Relaxed point defects in ThOs4Sb12 (Im-3)

Each is one defect in a periodic cell, named by the atoms that it adds and removes. Nearby atoms may have rearranged, and its site needn't be the most stable one. Unless it was free, the lattice is the bulk crystal's, which may come from another functional.

Sb in place of one Os atom (Os15Sb49Th4, charge -1), relaxed in r2SCAN+rVV10:
68
Lattice="-9.3102 -9.3102 0 -9.3102 0 -9.3102 0 -9.3102 -9.3102" pbc="T T T"
Th -9.385 -9.362 -18.486
Sb -12.502 -13.976 -17.14
Sb -16.422 -16.403 -16.42
Os -11.648 -11.653 -16.312
Sb -13.988 -10.826 -15.436
Sb -10.844 -9.316 -15.44
Sb -8.02 -9.517 -15.309
Sb -10.787 -12.5 -13.981
Sb -17.045 -15.282 -13.84
Th -13.814 -14.01 -13.849
Sb -13.984 -10.819 -12.526
Sb -4.669 -7.878 -12.459
Sb -10.776 -9.307 -12.438
Sb -7.917 -9.326 -12.347
Os -11.659 -16.288 -11.672
Os -16.301 -11.649 -11.653
Os -11.658 -11.648 -11.666
Os -11.652 -6.969 -11.678
Os -6.98 -11.654 -11.644
Os -7.001 -7.007 -11.583
Sb -9.322 -15.419 -10.885
Sb -15.425 -13.973 -10.807
Sb -12.519 -13.969 -10.788
Sb -9.322 -12.454 -10.788
Sb -9.331 -6.137 -10.802
Sb -9.321 -3.163 -10.799
Sb -15.378 -8.018 -9.553
Sb -15.438 -10.852 -9.321
Sb -12.447 -10.752 -9.333
Sb -6.131 -10.783 -9.337
Sb -3.174 -10.785 -9.329
Sb -12.387 -7.87 -9.337
Sb -3.147 -7.854 -9.337
Sb -6.092 -7.845 -9.303
Th -9.072 -9.223 -9.132
Sb -9.542 -15.363 -8.061
Sb -9.332 -12.384 -7.904
Sb -9.31 -6.126 -7.882
Sb -9.321 -3.177 -7.877
Sb -6.023 -13.823 -7.823
Sb -6.119 -4.673 -7.828
Sb -3.262 -4.645 -7.799
Os -11.666 -11.636 -6.996
Os -7.025 -11.57 -7.028
Os -11.597 -6.995 -7.006
Os -7.004 -6.998 -7.009
Os -2.382 -6.98 -7.003
Os -7.002 -2.365 -6.98
Sb -10.772 -9.323 -6.143
Sb -7.88 -9.293 -6.077
Sb -4.682 -7.84 -6.145
Sb -4.68 -1.524 -6.111
Sb -13.842 -7.824 -6.017
Sb -7.849 -12.444 -4.679
Sb -10.788 -6.133 -4.681
Sb -7.833 -6.122 -4.704
Sb -1.493 -6.111 -4.69
Sb -1.525 -3.223 -4.673
Th -4.685 -4.703 -4.601
Sb -7.807 -3.221 -4.648
Sb -10.773 -9.313 -3.156
Sb -4.646 -7.833 -3.248
Sb -4.671 -1.512 -3.213
Sb -7.888 -9.311 -3.109
Os -6.971 -6.961 -2.412
Os -2.346 -2.333 -2.34
Sb -6.098 -4.657 -1.504
Sb -3.215 -4.666 -1.505

Sb in place of one Os atom (Os15Sb49Th4, charge +2, atomic moments summing to 0.6 μB), relaxed in r2SCAN+rVV10:
68
Lattice="-9.3102 -9.3102 0 -9.3102 0 -9.3102 0 -9.3102 -9.3102" pbc="T T T"
Sb -16.287 -16.297 -16.3
Os -11.635 -11.639 -16.295
Sb -10.81 -9.303 -15.453
Sb -13.97 -10.8 -15.424
Sb -7.99 -9.498 -15.383
Sb -10.726 -12.483 -13.979
Th -13.7 -13.796 -13.789
Sb -7.96 -5.999 -13.792
Sb -13.977 -10.759 -12.485
Sb -10.767 -9.314 -12.462
Sb -4.652 -7.844 -12.467
Sb -7.874 -9.322 -12.437
Os -11.659 -11.663 -11.668
Os -11.635 -16.294 -11.64
Os -16.29 -11.64 -11.642
Os -6.98 -11.64 -11.641
Os -11.636 -6.983 -11.641
Os -6.993 -6.998 -11.616
Sb -9.309 -15.432 -10.815
Sb -15.408 -13.97 -10.828
Sb -12.493 -13.977 -10.751
Sb -9.315 -12.466 -10.788
Sb -9.322 -6.159 -10.758
Sb -9.296 -3.203 -10.795
Sb -15.308 -7.973 -9.493
Sb -15.46 -10.818 -9.306
Sb -12.462 -10.774 -9.322
Sb -6.184 -10.752 -9.331
Sb -3.234 -10.796 -9.302
Th -9.221 -9.256 -9.253
Sb -12.389 -7.859 -9.313
Sb -6.132 -7.834 -9.304
Sb -3.182 -7.837 -9.315
Sb -9.501 -15.366 -7.98
Sb -5.97 -13.779 -7.897
Sb -9.31 -12.433 -7.868
Sb -6.114 -4.675 -7.854
Sb -9.301 -3.165 -7.858
Sb -9.287 -6.129 -7.842
Sb -12.462 -4.666 -7.823
Sb -3.242 -4.641 -7.795
Os -11.634 -11.64 -6.985
Os -6.997 -11.586 -7.005
Os -11.582 -6.997 -6.985
Os -6.982 -6.985 -6.987
Os -2.378 -6.974 -6.987
Os -6.963 -2.381 -6.966
Sb -10.718 -9.328 -6.171
Sb -7.845 -9.293 -6.111
Sb -4.674 -7.835 -6.13
Sb -4.649 -1.535 -6.106
Sb -13.768 -7.916 -5.99
Sb -7.81 -12.463 -4.666
Sb -10.779 -6.131 -4.656
Sb -7.827 -6.134 -4.668
Sb -1.568 -6.11 -4.66
Th -4.731 -4.698 -4.7
Sb -7.777 -3.217 -4.641
Sb -1.497 -3.194 -4.648
Sb -10.779 -9.303 -3.214
Sb -4.639 -7.806 -3.216
Sb -4.648 -1.5 -3.184
Sb -7.865 -9.309 -3.138
Os -6.968 -6.97 -2.354
Os -2.306 -2.307 -2.304
Sb -3.194 -4.655 -1.504
Sb -6.089 -4.647 -1.53
Th -0.262 -0.157 -0.166

One interstitial Os atom (Os33Sb96Th8, charge +4), relaxed in r2SCAN+rVV10:
137
Lattice="9.3102 9.3102 -9.3102 9.3102 9.3102 9.3102 9.3102 -9.3102 -9.3102" pbc="T T T"
Sb 17.143 0 -15.463
Sb 17.145 3.185 -13.965
Sb 20.117 3.186 -13.967
Th 23.246 4.65 -13.964
Sb 13.95 -1.464 -12.486
Sb 17.143 0 -12.468
Sb 13.95 1.465 -12.485
Os 16.269 -2.34 -11.652
Os 16.269 2.34 -11.651
Os 20.934 2.325 -11.637
Os 20.962 6.971 -11.644
Sb 12.474 -4.648 -10.788
Sb 18.605 3.165 -10.779
Sb 12.474 4.648 -10.787
Sb 21.81 4.644 -10.804
Sb 15.419 4.664 -10.805
Sb 18.627 6.151 -10.771
Sb 12.494 -1.465 -9.301
Sb 15.472 -1.454 -9.315
Sb 12.497 1.464 -9.302
Sb 15.474 1.455 -9.315
Sb 21.803 7.846 -9.32
Sb 12.46 7.855 -9.307
Sb 15.444 7.871 -9.332
Sb 24.782 7.856 -9.306
Th 18.773 9.325 -9.041
Sb 9.316 -3.159 -7.85
Sb 18.593 3.165 -7.874
Sb 18.602 6.133 -7.863
Sb 9.295 -6.146 -7.842
Sb 12.5 -4.666 -7.817
Sb 9.317 3.162 -7.849
Sb 12.5 4.667 -7.816
Sb 15.422 4.664 -7.823
Sb 21.785 4.663 -7.832
Sb 9.295 6.149 -7.842
Os 11.625 -6.986 -6.986
Os 11.651 -2.339 -6.977
Os 11.651 2.339 -6.978
Os 16.287 2.334 -6.99
Os 20.902 2.323 -6.997
Os 11.624 6.986 -6.985
Os 16.285 6.993 -6.998
Os 20.927 6.996 -6.99
Os 25.579 6.97 -6.969
Os 20.927 11.625 -6.99
Os 6.979 -2.282 -6.911
Os 6.983 2.283 -6.908
Sb 8.063 -0.001 -6.413
Sb 10.877 0 -6.157
Sb 13.977 -1.5 -6.107
Sb 17.147 0.001 -6.149
Sb 13.978 1.501 -6.107
Sb 13.952 7.818 -6.116
Sb 23.259 7.845 -6.136
Sb 10.758 9.311 -6.148
Sb 17.124 9.31 -6.137
Sb 20.098 9.31 -6.106
Sb 13.954 10.804 -6.116
Sb 23.261 10.774 -6.136
Sb 7.878 -3.262 -4.656
Sb 10.828 -3.218 -4.655
Os 6.079 -0.001 -4.659
Sb 10.83 3.219 -4.656
Sb 17.1 3.205 -4.655
Sb 20.062 3.22 -4.656
Sb 7.88 3.263 -4.654
Th 13.945 4.666 -4.655
Th 23.228 4.906 -4.652
Sb 7.838 6.127 -4.655
Sb 10.81 6.125 -4.655
Sb 17.088 6.119 -4.656
Sb 20.066 6.119 -4.656
Sb 17.082 12.5 -4.652
Sb 20.06 12.501 -4.656
Th 23.214 13.714 -4.656
Sb 4.603 -1.808 -3.242
Sb 13.977 -1.499 -3.203
Sb 10.876 0 -3.153
Sb 17.147 0.001 -3.161
Sb 13.977 1.502 -3.203
Sb 4.603 1.804 -3.242
Sb 13.952 7.818 -3.195
Sb 10.758 9.31 -3.164
Sb 17.123 9.311 -3.174
Sb 20.098 9.31 -3.207
Sb 13.953 10.804 -3.194
Sb 8.061 0 -2.899
Os 6.979 -2.282 -2.401
Os 6.978 2.281 -2.401
Os 11.649 2.339 -2.333
Os 16.286 2.334 -2.32
Os 20.901 2.323 -2.313
Os 11.625 6.986 -2.325
Os 16.286 6.993 -2.313
Os 20.928 6.996 -2.321
Os 16.286 11.627 -2.307
Os 20.927 11.625 -2.321
Os 16.286 16.287 -2.321
Os 20.901 16.297 -2.314
Sb 9.314 3.161 -1.462
Sb 6.109 4.646 -1.493
Sb 12.5 4.667 -1.495
Sb 15.422 4.665 -1.488
Sb 9.295 6.148 -1.468
Sb 15.422 13.957 -1.488
Sb 18.592 3.165 -1.437
Sb 18.602 6.133 -1.449
Sb 18.602 12.493 -1.449
Sb 18.593 15.459 -1.437
Th 18.774 9.321 -0.271
Th 0.042 0.003 -0.017
Sb 6.136 1.442 -0.02
Sb 3.152 1.455 0.003
Sb 12.497 1.465 -0.009
Sb 15.474 1.455 0.005
Sb 12.46 7.855 -0.004
Sb 15.444 7.871 0.021
Th 9.353 9.314 0.014
Sb 12.459 10.765 -0.005
Sb 15.441 10.752 0.027
Sb 9.292 3.183 1.449
Sb 9.282 6.149 1.436
Sb 6.111 4.646 1.49
Sb 12.474 4.648 1.476
Sb 15.419 4.663 1.494
Sb 15.42 13.956 1.494
Os 6.978 2.319 2.313
Os 16.27 2.34 2.341
Os 6.976 6.977 2.32
Os 11.591 6.986 2.312
Sb 13.913 7.502 3.241
Sb 10.762 9.31 3.173
Sb 13.916 11.119 3.24
Sb 7.79 6.103 4.655
Sb 10.753 6.092 4.655
Sb 10.762 9.31 6.134

Sb in place of one Os atom (Os31Sb97Th8, charge +4, atomic moments summing to 0.7 μB), relaxed in r2SCAN+rVV10:
136
Lattice="9.3102 9.3102 -9.3102 9.3102 9.3102 9.3102 9.3102 -9.3102 -9.3102" pbc="T T T"
Sb 17.102 -0.009 -15.455
Sb 17.086 3.21 -13.964
Sb 20.025 3.357 -13.758
Sb 13.969 -1.492 -12.513
Sb 17.138 0 -12.47
Sb 13.966 1.492 -12.507
Os 11.64 -2.323 -11.641
Os 11.641 2.33 -11.64
Os 16.293 2.33 -11.642
Os 20.963 6.979 -11.631
Sb 12.51 -4.648 -10.836
Sb 12.51 4.658 -10.813
Sb 15.433 4.658 -10.807
Sb 21.815 4.655 -10.772
Sb 18.623 6.148 -10.763
Sb 18.601 3.163 -10.718
Sb 12.477 -1.404 -9.335
Sb 15.465 -1.447 -9.309
Th 9.321 0.023 -9.302
Sb 12.478 1.476 -9.312
Sb 15.462 1.458 -9.31
Sb 12.455 7.791 -9.307
Sb 15.454 7.842 -9.308
Sb 24.699 7.825 -9.306
Sb 21.746 7.858 -9.302
Th 18.628 9.305 -9.313
Sb 9.099 -6.037 -8.008
Sb 12.64 -4.447 -7.911
Sb 9.305 -3.098 -7.863
Sb 9.31 3.155 -7.855
Sb 18.62 3.169 -7.832
Sb 12.513 4.628 -7.827
Sb 15.435 4.653 -7.829
Sb 21.81 4.656 -7.806
Sb 9.312 6.123 -7.85
Sb 18.624 6.145 -7.85
Os 6.98 -2.323 -6.978
Os 11.623 -2.269 -7.005
Os 16.293 -2.318 -6.967
Os 6.986 2.324 -6.984
Os 11.638 2.329 -6.982
Os 16.29 2.332 -6.981
Os 11.654 6.925 -6.96
Os 16.294 6.979 -6.985
Os 20.951 6.981 -6.979
Sb 17.153 0.011 -6.183
Sb 13.964 -1.466 -6.114
Sb 7.841 0.004 -6.135
Sb 10.764 0.029 -6.138
Sb 13.966 1.502 -6.111
Sb 13.97 7.755 -6.101
Sb 23.277 7.809 -6.103
Sb 10.637 9.103 -6.053
Sb 17.201 9.288 -6.146
Sb 20.108 9.309 -6.141
Sb 23.255 10.801 -6.1
Sb 14.176 10.695 -5.956
Sb 7.82 -3.185 -4.655
Sb 10.819 -3.134 -4.659
Sb 7.815 3.198 -4.654
Sb 10.798 3.18 -4.651
Sb 17.115 3.21 -4.654
Sb 20.107 3.217 -4.68
Th 13.955 4.636 -4.662
Th 23.266 4.657 -4.662
Sb 7.811 6.104 -4.655
Sb 17.121 6.109 -4.652
Sb 20.105 6.114 -4.655
Sb 17.158 12.515 -4.654
Sb 20.13 12.51 -4.655
Sb 10.799 6.061 -4.629
Th 14.21 14.178 -4.436
Sb 4.653 -1.492 -3.201
Sb 13.964 -1.436 -3.179
Sb 7.842 -0.001 -3.157
Sb 10.766 -0.002 -3.151
Sb 17.127 0.004 -3.234
Sb 4.674 1.493 -3.246
Sb 13.956 1.521 -3.198
Sb 13.964 7.809 -3.185
Sb 17.157 9.313 -3.16
Sb 20.091 9.314 -3.165
Sb 10.766 9.304 -3.129
Sb 13.965 10.808 -3.132
Os 20.955 2.339 -2.369
Os 6.983 -2.326 -2.326
Os 6.983 2.327 -2.323
Os 11.635 2.325 -2.323
Os 16.288 2.313 -2.323
Os 6.983 6.984 -2.327
Os 11.636 6.979 -2.323
Os 16.293 6.983 -2.326
Os 11.63 11.629 -2.286
Os 16.296 11.654 -2.331
Sb 9.309 3.164 -1.456
Sb 18.619 3.157 -1.521
Sb 6.138 4.657 -1.494
Sb 12.495 4.652 -1.489
Sb 15.429 4.654 -1.494
Sb 9.307 6.148 -1.451
Sb 18.622 6.157 -1.468
Sb 18.629 12.445 -1.457
Sb 18.624 15.399 -1.475
Sb 15.458 13.965 -1.426
Th 18.365 -0.215 -0.228
Sb 3.25 1.299 -0.208
Sb 6.189 1.447 -0.001
Sb 12.456 1.455 0.002
Sb 15.427 1.452 0.001
Sb 12.48 7.853 0.001
Sb 15.464 7.858 -0.001
Th 9.321 9.31 0.008
Sb 12.478 10.751 0.026
Sb 15.47 10.757 0.001
Sb 9.331 3.165 1.448
Sb 6.175 4.665 1.491
Sb 12.478 4.657 1.487
Sb 15.385 4.679 1.493
Sb 9.309 6.157 1.45
Sb 15.433 13.955 1.527
Sb 2.327 2.328 2.327
Os 7.012 2.322 2.322
Os 11.638 2.328 2.328
Os 16.263 2.333 2.335
Os 11.635 6.985 2.325
Os 11.638 11.639 2.328
Os 16.292 16.284 2.314
Sb 13.962 7.822 3.197
Sb 10.776 9.311 3.152
Sb 13.967 10.797 3.178
Sb 10.837 6.108 4.647
Th 13.957 4.661 4.659
Sb 7.881 6.139 4.655
Sb 10.772 9.312 6.118
Os 6.985 6.986 6.986
Os 11.623 6.987 6.975

Sb in place of one Th atom (Os32Sb97Th7, charge -7), relaxed in r2SCAN+rVV10:
136
Lattice="9.3102 9.3102 -9.3102 9.3102 9.3102 9.3102 9.3102 -9.3102 -9.3102" pbc="T T T"
Sb 17.206 0.002 -15.585
Sb 17.123 3.202 -13.96
Sb 20.117 3.201 -13.96
Sb 13.974 -1.503 -12.52
Sb 17.184 -0.001 -12.501
Sb 13.974 1.502 -12.518
Os 11.681 -6.936 -11.679
Os 11.685 6.933 -11.68
Os 11.649 -2.316 -11.637
Os 11.648 2.313 -11.636
Os 16.295 2.341 -11.628
Os 20.946 2.342 -11.628
Sb 12.499 -4.647 -10.802
Sb 18.621 3.159 -10.758
Sb 12.5 4.643 -10.803
Sb 15.427 4.663 -10.809
Sb 21.815 4.664 -10.808
Sb 18.622 6.155 -10.761
Sb 15.471 -1.452 -9.311
Sb 12.468 -1.446 -9.312
Th 9.31 0 -9.312
Sb 12.467 1.443 -9.311
Sb 15.47 1.449 -9.312
Sb 12.368 7.889 -9.311
Sb 15.424 7.872 -9.311
Sb 21.821 7.874 -9.311
Sb 24.896 7.898 -9.311
Sb 9.307 -6.254 -7.894
Sb 9.31 -3.194 -7.872
Sb 9.31 3.195 -7.872
Sb 18.62 3.159 -7.864
Sb 18.622 6.155 -7.86
Sb 9.314 6.256 -7.896
Sb 12.498 -4.647 -7.821
Sb 12.5 4.642 -7.82
Sb 15.427 4.664 -7.814
Sb 21.814 4.664 -7.813
Os 11.649 -2.316 -6.986
Os 11.648 2.313 -6.986
Os 16.295 2.341 -6.994
Os 20.945 2.342 -6.993
Os 16.305 6.986 -6.975
Os 20.938 6.985 -6.974
Os 16.303 11.635 -6.974
Os 20.937 11.635 -6.974
Os 11.68 -6.935 -6.941
Os 11.685 6.932 -6.942
Sb 10.725 9.308 -6.275
Sb 7.849 0.001 -6.152
Sb 10.772 -0.001 -6.152
Sb 17.163 9.311 -6.153
Sb 20.079 9.31 -6.153
Sb 13.974 -1.504 -6.103
Sb 17.183 0 -6.121
Sb 13.973 1.501 -6.103
Sb 13.973 7.815 -6.112
Sb 23.271 7.814 -6.113
Sb 13.971 10.805 -6.113
Sb 23.268 10.805 -6.11
Th 4.655 -4.655 -4.656
Sb 7.808 -3.207 -4.663
Sb 10.814 -3.209 -4.663
Sb 7.806 3.209 -4.663
Sb 10.813 3.206 -4.663
Sb 17.123 3.201 -4.662
Sb 20.117 3.2 -4.661
Th 4.655 4.655 -4.656
Th 13.965 4.655 -4.656
Sb 7.814 6.11 -4.651
Sb 10.807 6.108 -4.65
Sb 17.117 6.103 -4.649
Sb 20.124 6.101 -4.649
Sb 17.117 12.519 -4.649
Sb 20.123 12.517 -4.648
Sb 4.663 -1.496 -3.201
Sb 13.96 -1.495 -3.199
Sb 7.852 0 -3.159
Sb 10.768 0 -3.158
Sb 4.661 1.495 -3.2
Sb 13.958 1.495 -3.2
Sb 13.957 7.808 -3.209
Sb 10.747 9.31 -3.192
Sb 17.159 9.31 -3.16
Sb 20.082 9.309 -3.16
Sb 13.957 10.813 -3.209
Sb 17.205 0 -3.039
Os 16.246 2.376 -2.369
Os 16.25 16.244 -2.37
Os 6.994 -2.325 -2.337
Os 11.628 -2.325 -2.338
Os 6.993 2.324 -2.338
Os 11.626 2.325 -2.337
Os 6.985 6.967 -2.319
Os 11.635 6.968 -2.318
Os 16.283 6.996 -2.326
Os 16.282 11.625 -2.326
Sb 9.309 3.155 -1.452
Sb 6.116 4.645 -1.499
Sb 12.504 4.646 -1.498
Sb 15.432 4.667 -1.492
Sb 15.432 13.955 -1.492
Sb 18.618 3.051 -1.415
Sb 18.621 6.114 -1.44
Sb 9.31 6.15 -1.448
Sb 18.62 12.505 -1.44
Sb 18.623 15.566 -1.417
Sb 0.001 0 0
Th 9.309 0.001 -0.001
Sb 3.031 1.411 0.001
Sb 6.109 1.435 -0.001
Sb 12.507 1.438 -0.001
Sb 15.564 1.421 0
Sb 12.461 7.86 -0.001
Sb 15.464 7.866 -0.001
Th 9.31 9.31 -0.003
Sb 12.46 10.762 -0.001
Sb 15.462 10.755 -0.001
Sb 9.309 3.155 1.449
Sb 9.31 6.152 1.447
Sb 6.116 4.646 1.496
Sb 12.503 4.646 1.497
Sb 15.43 4.668 1.491
Sb 15.432 13.957 1.489
Os 6.985 6.968 2.317
Os 11.636 6.968 2.316
Os 16.283 6.997 2.325
Os 16.282 11.626 2.324
Os 16.245 2.378 2.369
Os 16.251 16.245 2.367
Sb 13.957 7.808 3.206
Sb 10.747 9.31 3.188
Sb 13.957 10.813 3.207
Sb 7.814 6.109 4.648
Sb 10.808 6.108 4.648
Th 4.655 4.655 4.654
Sb 10.725 9.308 6.268
